Relaxed surfaces of ScVO4 (I41/amd)

Miller indices refer to the conventional cell with roughly a = 6.8 Å, c = 6.1 Å. A slab's termination, or an adsorbate's site, needn't be the most stable one. Unless it was free, the lattice is the bulk crystal's, which may come from another functional.

A (100) slab (48 O, 12 Sc and 12 V atoms), relaxed in r2SCAN:
72
Lattice="6.7806 0 0 0 12.2348 0 0 0 24.2965" pbc="T T F"
O 5.479 0.357 7.506
O 1.286 5.741 7.506
O 4.676 6.474 7.506
O 2.089 11.858 7.506
O 3.426 1.741 8.61
O 0.745 2.024 8.563
O 6.02 4.073 8.563
O 3.339 4.357 8.61
O 6.73 7.858 8.61
O 2.63 8.142 8.563
O 4.135 10.191 8.563
O 0.036 10.475 8.61
V 2.036 0.82 8.654
V 4.729 5.278 8.654
V 1.339 6.937 8.654
V 5.426 11.395 8.654
Sc 5.428 2.021 8.856
Sc 1.337 4.077 8.856
Sc 4.727 8.138 8.856
Sc 2.038 10.195 8.856
O 5.358 0.207 10.052
O 1.407 5.891 10.052
O 4.798 6.324 10.052
O 1.967 12.008 10.052
O 5.09 2.668 10.833
O 1.675 3.43 10.833
O 5.066 8.785 10.833
O 1.7 9.547 10.833
Sc 5.078 0.693 12.13
O 0.382 1.225 12.103
V 1.687 2.323 12.13
V 5.078 3.775 12.13
O 6.384 4.872 12.103
Sc 1.687 5.404 12.13
Sc 5.078 6.811 12.13
O 2.993 7.343 12.103
V 1.687 8.44 12.13
V 5.078 9.892 12.13
O 3.772 10.99 12.103
Sc 1.687 11.522 12.13
O 2.993 1.225 12.158
O 3.772 4.872 12.158
O 0.382 7.343 12.158
O 6.384 10.99 12.158
O 5.066 2.668 13.428
O 1.7 3.43 13.428
O 5.09 8.785 13.428
O 1.675 9.547 13.428
O 4.798 0.207 14.208
O 1.967 5.891 14.208
O 5.358 6.324 14.208
O 1.407 12.008 14.208
Sc 4.727 2.021 15.405
Sc 2.038 4.077 15.405
Sc 5.428 8.138 15.405
Sc 1.337 10.195 15.405
V 1.339 0.82 15.607
V 5.426 5.278 15.607
V 2.036 6.937 15.607
V 4.729 11.395 15.607
O 6.73 1.741 15.651
O 2.63 2.024 15.698
O 4.135 4.073 15.698
O 0.036 4.357 15.651
O 3.426 7.858 15.651
O 0.745 8.142 15.698
O 6.02 10.191 15.698
O 3.339 10.475 15.651
O 4.676 0.357 16.755
O 2.089 5.741 16.755
O 5.479 6.474 16.755
O 1.286 11.858 16.755

A (100) slab with H added as an adsorbate (1 H, 48 O, 12 Sc and 12 V atoms, net moment 1 μB), relaxed in r2SCAN with the first 44 atoms held:
73
Lattice="6.7806 0 0 0 12.2348 0 0 0 24.2965" pbc="T T F"
O 5.479 0.357 6.256
O 1.286 5.741 6.256
O 4.676 6.474 6.256
O 2.089 11.858 6.256
O 0.745 2.024 7.313
O 6.02 4.073 7.313
O 2.63 8.142 7.313
O 4.135 10.191 7.313
V 2.036 0.82 7.404
O 3.426 1.741 7.36
O 3.339 4.357 7.36
V 4.729 5.278 7.404
V 1.339 6.937 7.404
O 6.73 7.858 7.36
O 0.036 10.475 7.36
V 5.426 11.395 7.404
Sc 5.428 2.021 7.606
Sc 1.337 4.077 7.606
Sc 4.727 8.138 7.606
Sc 2.038 10.195 7.606
O 5.358 0.207 8.802
O 1.407 5.891 8.802
O 4.798 6.324 8.802
O 1.967 12.008 8.802
O 5.09 2.668 9.583
O 1.675 3.43 9.583
O 5.066 8.785 9.583
O 1.7 9.547 9.583
Sc 5.078 0.693 10.88
O 0.382 1.225 10.853
O 2.993 1.225 10.908
V 1.687 2.323 10.88
V 5.078 3.775 10.88
O 3.772 4.872 10.908
O 6.384 4.872 10.853
Sc 1.687 5.404 10.88
Sc 5.078 6.811 10.88
O 0.382 7.343 10.908
O 2.993 7.343 10.853
V 1.687 8.44 10.88
V 5.078 9.892 10.88
O 3.772 10.99 10.853
O 6.384 10.99 10.908
Sc 1.687 11.522 10.88
O 5.064 2.66 12.171
O 1.674 3.397 12.189
O 5.095 8.778 12.169
O 1.665 9.548 12.185
O 4.778 0.204 12.97
O 1.993 5.813 12.963
O 5.408 6.328 12.975
O 1.396 12.028 12.953
Sc 4.743 2.02 14.144
Sc 2.077 4.096 14.118
Sc 5.4 8.167 14.136
Sc 1.301 10.239 14.153
V 1.328 0.869 14.334
O 6.758 1.854 14.348
V 1.999 7.035 14.325
O 3.399 7.931 14.264
O 2.656 2.023 14.445
O 4.201 4.066 14.441
V 5.449 5.31 14.388
O 5.978 10.215 14.443
V 4.7 11.421 14.386
O 0.119 4.51 14.549
O 0.683 8.192 14.504
O 3.285 10.541 14.493
O 4.733 0.398 15.522
O 5.327 6.516 15.537
O 1.208 11.925 15.494
O 2.239 5.664 15.613
H 2.992 5.83 16.193

A (100) slab with H added as an adsorbate (1 H, 48 O, 12 Sc and 12 V atoms, net moment 1 μB), relaxed in r2SCAN with the first 44 atoms held:
73
Lattice="6.7806 0 0 0 12.2348 0 0 0 24.2965" pbc="T T F"
O 5.479 0.357 6.256
O 1.286 5.741 6.256
O 4.676 6.474 6.256
O 2.089 11.858 6.256
O 0.745 2.024 7.313
O 6.02 4.073 7.313
O 2.63 8.142 7.313
O 4.135 10.191 7.313
V 2.036 0.82 7.404
O 3.426 1.741 7.36
O 3.339 4.357 7.36
V 4.729 5.278 7.404
V 1.339 6.937 7.404
O 6.73 7.858 7.36
O 0.036 10.475 7.36
V 5.426 11.395 7.404
Sc 5.428 2.021 7.606
Sc 1.337 4.077 7.606
Sc 4.727 8.138 7.606
Sc 2.038 10.195 7.606
O 5.358 0.207 8.802
O 1.407 5.891 8.802
O 4.798 6.324 8.802
O 1.967 12.008 8.802
O 5.09 2.668 9.583
O 1.675 3.43 9.583
O 5.066 8.785 9.583
O 1.7 9.547 9.583
Sc 5.078 0.693 10.88
O 0.382 1.225 10.853
O 2.993 1.225 10.908
V 1.687 2.323 10.88
V 5.078 3.775 10.88
O 3.772 4.872 10.908
O 6.384 4.872 10.853
Sc 1.687 5.404 10.88
Sc 5.078 6.811 10.88
O 0.382 7.343 10.908
O 2.993 7.343 10.853
V 1.687 8.44 10.88
V 5.078 9.892 10.88
O 3.772 10.99 10.853
O 6.384 10.99 10.908
Sc 1.687 11.522 10.88
O 5.143 2.676 12.175
O 1.624 3.453 12.168
O 5.027 8.753 12.16
O 1.744 9.547 12.183
O 5.411 0.201 12.958
O 1.338 5.933 12.98
O 4.753 6.272 12.951
O 1.959 12.026 12.96
Sc 5.513 1.99 14.134
Sc 1.291 4.105 14.143
Sc 4.585 8.046 14.115
Sc 2.21 10.279 14.135
V 2.106 0.871 14.342
O 3.506 1.75 14.33
O 3.278 4.307 14.384
V 4.666 5.222 14.353
V 1.238 6.956 14.383
O 4.245 10.082 14.43
V 5.497 11.415 14.423
O 0.822 2.075 14.476
O 5.99 4.066 14.477
O 6.577 7.852 14.499
O 2.513 8.156 14.473
O 0.222 10.313 14.697
H 6.763 9.357 14.799
O 5.604 0.419 15.528
O 1.254 5.765 15.523
O 4.551 6.414 15.495
O 2.236 11.915 15.488

A (100) slab (48 O, 12 Sc and 12 V atoms), relaxed in HSE06+D4 with the first 44 atoms held:
72
Lattice="6.7806 0 0 0 12.2348 0 0 0 24.2965" pbc="T T F"
O 5.479 0.357 6.256
O 1.286 5.741 6.256
O 4.676 6.474 6.256
O 2.089 11.858 6.256
O 0.745 2.024 7.313
O 6.02 4.073 7.313
O 2.63 8.142 7.313
O 4.135 10.191 7.313
V 2.036 0.82 7.404
O 3.426 1.741 7.36
O 3.339 4.357 7.36
V 4.729 5.278 7.404
V 1.339 6.937 7.404
O 6.73 7.858 7.36
O 0.036 10.475 7.36
V 5.426 11.395 7.404
Sc 5.428 2.021 7.606
Sc 1.337 4.077 7.606
Sc 4.727 8.138 7.606
Sc 2.038 10.195 7.606
O 5.358 0.207 8.802
O 1.407 5.891 8.802
O 4.798 6.324 8.802
O 1.967 12.008 8.802
O 5.09 2.668 9.583
O 1.675 3.43 9.583
O 5.066 8.785 9.583
O 1.7 9.547 9.583
Sc 5.078 0.693 10.88
O 0.382 1.225 10.853
O 2.993 1.225 10.908
V 1.687 2.323 10.88
V 5.078 3.775 10.88
O 3.772 4.872 10.908
O 6.384 4.872 10.853
Sc 1.687 5.404 10.88
Sc 5.078 6.811 10.88
O 0.382 7.343 10.908
O 2.993 7.343 10.853
V 1.687 8.44 10.88
V 5.078 9.892 10.88
O 3.772 10.99 10.853
O 6.384 10.99 10.908
Sc 1.687 11.522 10.88
O 5.062 2.674 12.16
O 1.703 3.424 12.16
O 5.094 8.791 12.16
O 1.671 9.542 12.16
O 4.782 0.203 12.942
O 1.983 5.894 12.942
O 5.373 6.321 12.942
O 1.392 12.012 12.942
Sc 4.703 1.997 14.114
Sc 2.062 4.1 14.114
Sc 5.452 8.115 14.114
Sc 1.313 10.218 14.114
V 1.317 0.835 14.32
V 5.448 5.263 14.32
V 2.058 6.953 14.32
V 4.707 11.38 14.32
O 6.709 1.729 14.357
O 2.607 2.031 14.407
O 4.158 4.066 14.407
O 0.057 4.369 14.357
O 3.447 7.846 14.357
O 0.767 8.149 14.407
O 5.998 10.184 14.407
O 3.318 10.486 14.357
O 4.658 0.328 15.458
O 2.108 5.77 15.458
O 5.498 6.445 15.458
O 1.267 11.887 15.458

A (100) slab with H added as an adsorbate (1 H, 48 O, 12 Sc and 12 V atoms, net moment 1 μB), relaxed in HSE06+D4 with the first 44 atoms held:
73
Lattice="6.7806 0 0 0 12.2348 0 0 0 24.2965" pbc="T T F"
O 5.479 0.357 6.256
O 1.286 5.741 6.256
O 4.676 6.474 6.256
O 2.089 11.858 6.256
O 0.745 2.024 7.313
O 6.02 4.073 7.313
O 2.63 8.142 7.313
O 4.135 10.191 7.313
V 2.036 0.82 7.404
O 3.426 1.741 7.36
O 3.339 4.357 7.36
V 4.729 5.278 7.404
V 1.339 6.937 7.404
O 6.73 7.858 7.36
O 0.036 10.475 7.36
V 5.426 11.395 7.404
Sc 5.428 2.021 7.606
Sc 1.337 4.077 7.606
Sc 4.727 8.138 7.606
Sc 2.038 10.195 7.606
O 5.358 0.207 8.802
O 1.407 5.891 8.802
O 4.798 6.324 8.802
O 1.967 12.008 8.802
O 5.09 2.668 9.583
O 1.675 3.43 9.583
O 5.066 8.785 9.583
O 1.7 9.547 9.583
Sc 5.078 0.693 10.88
O 0.382 1.225 10.853
O 2.993 1.225 10.908
V 1.687 2.323 10.88
V 5.078 3.775 10.88
O 3.772 4.872 10.908
O 6.384 4.872 10.853
Sc 1.687 5.404 10.88
Sc 5.078 6.811 10.88
O 0.382 7.343 10.908
O 2.993 7.343 10.853
V 1.687 8.44 10.88
V 5.078 9.892 10.88
O 3.772 10.99 10.853
O 6.384 10.99 10.908
Sc 1.687 11.522 10.88
O 5.06 2.675 12.161
O 1.687 3.4 12.163
O 5.087 8.789 12.158
O 1.67 9.544 12.163
O 4.784 0.207 12.944
O 5.39 6.324 12.948
O 1.377 12.035 12.936
O 1.996 5.835 12.959
Sc 4.718 2.005 14.113
Sc 2.1 4.114 14.071
Sc 5.457 8.132 14.098
Sc 1.28 10.266 14.108
V 1.317 0.869 14.31
O 6.725 1.785 14.348
V 5.478 5.273 14.33
V 2.056 7.07 14.311
V 4.684 11.401 14.329
O 2.629 2.031 14.395
O 4.207 4.061 14.425
O 0.104 4.423 14.403
O 3.482 7.889 14.408
O 0.728 8.212 14.415
O 5.966 10.208 14.409
O 3.282 10.529 14.374
O 4.67 0.354 15.467
O 5.48 6.454 15.481
O 1.239 11.926 15.455
O 2.191 5.65 15.557
H 2.809 5.777 16.279
